Relaxed structures: Fm-3m KCl(100) on Fm-3m RbH(100)

8 cells of KCl(100) on 9 of RbH(100), with [010] along [011]; the film is strained by +1.3% and +1.3% in the plane and −0.1% along its normal. The learned potential PET-MAD placed the film on the substrate, for up to three pairs of terminations. DFT then relaxed up to 6 Å on each side of the interface, with the rest of the substrate held and the rest of the film rigid, and the same atoms of each slab alone.

The interface (48 Cl, 63 H, 48 K and 63 Rb atoms), relaxed in r2SCAN+rVV10:
222
Lattice="12.6445 0 0 0 12.6445 0 0 0 50.4" pbc="T T F"
H 2.102 2.103 6.939
H 6.317 2.103 6.939
H 10.531 2.103 6.939
Rb -0.001 4.213 6.866
Rb 4.214 4.213 6.866
Rb 8.428 4.213 6.866
H 2.102 6.318 6.939
H 6.317 6.318 6.939
H 10.531 6.318 6.939
Rb -0.001 8.428 6.866
Rb 4.214 8.428 6.866
Rb 8.428 8.428 6.866
H 2.102 10.533 6.939
H 6.317 10.533 6.939
H 10.531 10.533 6.939
Rb -0.001 12.643 6.866
Rb 4.214 12.643 6.866
Rb 8.428 12.643 6.866
H 4.213 0.002 9.831
H 8.427 0.002 9.831
H 12.642 0.002 9.831
Rb 2.117 2.116 9.845
Rb 6.332 2.116 9.845
Rb 10.547 2.116 9.845
H 4.213 4.217 9.831
H 8.427 4.217 9.831
H 12.642 4.217 9.831
Rb 2.117 6.33 9.845
Rb 6.332 6.33 9.845
Rb 10.547 6.33 9.845
H 4.213 8.431 9.831
H 8.427 8.431 9.831
H 12.642 8.431 9.831
Rb 2.117 10.545 9.845
Rb 6.332 10.545 9.845
Rb 10.547 10.545 9.845
Rb 0 0 12.826
Rb 4.215 0 12.826
Rb 8.43 0 12.826
H 2.107 2.107 12.826
H 6.322 2.107 12.826
H 10.537 2.107 12.826
Rb 0 4.215 12.826
Rb 4.215 4.215 12.826
Rb 8.43 4.215 12.826
H 2.107 6.322 12.826
H 6.322 6.322 12.826
H 10.537 6.322 12.826
Rb 0 8.43 12.826
Rb 4.215 8.43 12.826
Rb 8.43 8.43 12.826
H 2.107 10.537 12.826
H 6.322 10.537 12.826
H 10.537 10.537 12.826
H 0 0 15.806
H 4.215 0 15.806
H 8.43 0 15.806
Rb 2.107 2.107 15.806
Rb 6.322 2.107 15.806
Rb 10.537 2.107 15.806
H 0 4.215 15.806
H 4.215 4.215 15.806
H 8.43 4.215 15.806
Rb 2.107 6.322 15.806
Rb 6.322 6.322 15.806
Rb 10.537 6.322 15.806
H 0 8.43 15.806
H 4.215 8.43 15.806
H 8.43 8.43 15.806
Rb 2.107 10.537 15.806
Rb 6.322 10.537 15.806
Rb 10.537 10.537 15.806
Rb 0 0 18.786
Rb 4.215 0 18.786
Rb 8.43 0 18.786
H 2.107 2.107 18.786
H 6.322 2.107 18.786
H 10.537 2.107 18.786
Rb 0 4.215 18.786
Rb 4.215 4.215 18.786
Rb 8.43 4.215 18.786
H 2.107 6.322 18.786
H 6.322 6.322 18.786
H 10.537 6.322 18.786
Rb 0 8.43 18.786
Rb 4.215 8.43 18.786
Rb 8.43 8.43 18.786
H 2.107 10.537 18.786
H 6.322 10.537 18.786
H 10.537 10.537 18.786
H 0.033 0.021 21.745
H 8.411 0.027 21.739
H 4.222 4.214 21.685
H 0.029 8.405 21.745
H 8.413 8.403 21.738
Rb 10.543 10.538 21.695
Rb 2.129 2.121 21.753
Rb 6.312 2.122 21.751
Rb 10.548 2.053 21.772
H 8.491 4.214 21.795
H 12.593 4.213 21.795
Rb 2.125 6.302 21.757
Rb 6.31 6.309 21.754
Rb 10.544 6.372 21.768
H 4.22 8.486 21.797
Rb 2.062 10.533 21.769
Rb 6.381 10.534 21.767
H 4.22 12.586 21.791
H 10.542 10.543 24.421
H 2.151 2.148 24.624
H 6.294 2.142 24.631
H 2.152 6.289 24.628
H 6.297 6.294 24.633
Rb 4.227 4.219 24.694
Rb 8.547 4.218 24.705
Rb 12.547 4.221 24.719
Rb 8.421 8.408 24.744
Rb 4.226 8.544 24.72
Rb 4.224 12.536 24.704
Rb 0.035 0.023 24.763
Rb 8.413 0.034 24.751
H 10.55 2.009 24.84
H 10.551 6.427 24.835
Rb 0.033 8.414 24.761
H 2.019 10.54 24.848
H 6.439 10.54 24.823
K 10.586 1.113 27.903
Cl 10.591 4.216 27.919
K 10.585 7.319 27.909
K 1.167 10.537 27.903
Cl 4.268 10.535 27.915
K 7.373 10.537 27.908
Cl 10.597 10.537 27.932
Cl 1.086 1.032 27.974
Cl 7.449 1.035 27.976
Cl 4.267 4.214 28.047
Cl 1.085 7.397 27.975
Cl 7.448 7.397 27.977
K 4.271 1.111 28.062
K 1.163 4.214 28.061
K 7.372 4.217 28.07
K 4.27 7.316 28.063
Cl 10.589 1.067 31.049
Cl 1.123 10.535 31.05
Cl 7.416 10.536 31.049
K 10.593 10.536 31.026
K 1.086 1.031 31.08
K 7.45 1.032 31.082
Cl 4.269 1.059 31.086
Cl 1.115 4.213 31.087
K 4.267 4.213 31.139
Cl 7.422 4.214 31.09
K 10.591 4.213 31.063
K 1.086 7.395 31.081
Cl 4.268 7.366 31.087
K 7.449 7.396 31.083
Cl 10.589 7.361 31.051
K 4.268 10.535 31.061
Cl 1.106 1.051 34.185
K 4.267 1.051 34.185
Cl 7.428 1.051 34.185
K 10.59 1.051 34.185
K 1.106 4.212 34.185
Cl 4.267 4.212 34.185
K 7.428 4.212 34.185
Cl 10.59 4.212 34.185
Cl 1.106 7.373 34.185
K 4.267 7.373 34.185
Cl 7.428 7.373 34.185
K 10.59 7.373 34.185
K 1.106 10.535 34.185
Cl 4.267 10.535 34.185
K 7.428 10.535 34.185
Cl 10.59 10.535 34.185
K 1.106 1.051 37.303
Cl 4.267 1.051 37.303
K 7.428 1.051 37.303
Cl 10.59 1.051 37.303
Cl 1.106 4.212 37.303
K 4.267 4.212 37.303
Cl 7.428 4.212 37.303
K 10.59 4.212 37.303
K 1.106 7.373 37.303
Cl 4.267 7.373 37.303
K 7.428 7.373 37.303
Cl 10.59 7.373 37.303
Cl 1.106 10.535 37.303
K 4.267 10.535 37.303
Cl 7.428 10.535 37.303
K 10.59 10.535 37.303
Cl 1.102 1.05 40.422
Cl 7.424 1.05 40.422
K 4.279 1.06 40.424
K 10.602 1.06 40.424
K 1.118 4.221 40.424
Cl 4.263 4.211 40.422
K 7.441 4.221 40.424
Cl 10.585 4.211 40.422
Cl 1.102 7.372 40.422
K 4.279 7.382 40.424
Cl 7.424 7.372 40.422
K 10.602 7.382 40.424
K 1.118 10.543 40.424
Cl 4.263 10.533 40.422
K 7.441 10.543 40.424
Cl 10.585 10.533 40.422
Cl 4.269 1.05 43.537
Cl 10.591 1.05 43.537
K 1.109 1.052 43.518
K 7.431 1.052 43.518
Cl 1.108 4.211 43.537
K 4.27 4.213 43.518
Cl 7.43 4.211 43.537
K 10.592 4.213 43.518
K 1.109 7.374 43.518
Cl 4.269 7.372 43.537
K 7.431 7.374 43.518
Cl 10.591 7.372 43.537
Cl 1.108 10.533 43.537
K 4.27 10.535 43.518
Cl 7.43 10.533 43.537
K 10.592 10.535 43.518

The strained slab of Fm-3m KCl(100) alone (48 Cl and 48 K atoms), relaxed in r2SCAN+rVV10:
96
Lattice="12.6445 0 0 0 12.6445 0 0 0 28.8" pbc="T T F"
Cl 1.101 1.064 6.614
K 4.265 1.054 6.64
Cl 7.428 1.059 6.613
K 10.589 1.067 6.639
K 1.103 4.222 6.64
Cl 4.273 4.22 6.616
K 7.432 4.22 6.637
Cl 10.587 4.222 6.615
Cl 1.102 7.378 6.613
K 4.259 7.381 6.641
Cl 7.425 7.385 6.608
K 10.581 7.385 6.639
K 1.112 10.544 6.64
Cl 4.263 10.544 6.614
K 7.429 10.54 6.644
Cl 10.59 10.539 6.615
Cl 4.271 1.046 9.72
K 1.11 1.05 9.72
K 7.434 1.052 9.718
Cl 10.593 1.054 9.719
Cl 1.115 4.207 9.725
K 4.282 4.207 9.717
Cl 7.439 4.216 9.722
K 10.602 4.207 9.721
K 1.114 7.369 9.72
Cl 4.276 7.372 9.722
K 7.443 7.375 9.722
Cl 10.594 7.372 9.724
Cl 1.111 10.536 9.723
K 4.273 10.529 9.717
Cl 7.431 10.535 9.724
K 10.597 10.535 9.721
Cl 1.104 1.047 12.84
K 4.265 1.047 12.84
Cl 7.426 1.047 12.84
K 10.587 1.047 12.84
K 1.104 4.208 12.84
Cl 4.265 4.208 12.84
K 7.426 4.208 12.84
Cl 10.587 4.208 12.84
Cl 1.104 7.369 12.84
K 4.265 7.369 12.84
Cl 7.426 7.369 12.84
K 10.587 7.369 12.84
K 1.104 10.53 12.84
Cl 4.265 10.53 12.84
K 7.426 10.53 12.84
Cl 10.587 10.53 12.84
K 1.104 1.047 15.958
Cl 4.265 1.047 15.958
K 7.426 1.047 15.958
Cl 10.587 1.047 15.958
Cl 1.104 4.208 15.958
K 4.265 4.208 15.958
Cl 7.426 4.208 15.958
K 10.587 4.208 15.958
K 1.104 7.369 15.958
Cl 4.265 7.369 15.958
K 7.426 7.369 15.958
Cl 10.587 7.369 15.958
Cl 1.104 10.53 15.958
K 4.265 10.53 15.958
Cl 7.426 10.53 15.958
K 10.587 10.53 15.958
Cl 1.099 1.045 19.077
Cl 7.421 1.045 19.077
K 4.277 1.055 19.079
K 10.599 1.055 19.079
K 1.116 4.216 19.079
Cl 4.26 4.207 19.077
K 7.438 4.216 19.079
Cl 10.582 4.207 19.077
Cl 1.099 7.368 19.077
K 4.277 7.377 19.079
Cl 7.421 7.368 19.077
K 10.599 7.377 19.079
K 1.116 10.539 19.079
Cl 4.26 10.529 19.077
K 7.438 10.539 19.079
Cl 10.582 10.529 19.077
K 1.106 1.047 22.173
Cl 4.266 1.045 22.192
K 7.428 1.047 22.173
Cl 10.589 1.045 22.192
Cl 1.105 4.206 22.192
K 4.267 4.208 22.173
Cl 7.428 4.206 22.192
K 10.59 4.208 22.173
K 1.106 7.37 22.173
Cl 4.266 7.367 22.192
K 7.428 7.37 22.173
Cl 10.589 7.367 22.192
Cl 1.105 10.528 22.192
K 4.267 10.531 22.173
Cl 7.428 10.528 22.192
K 10.59 10.531 22.173
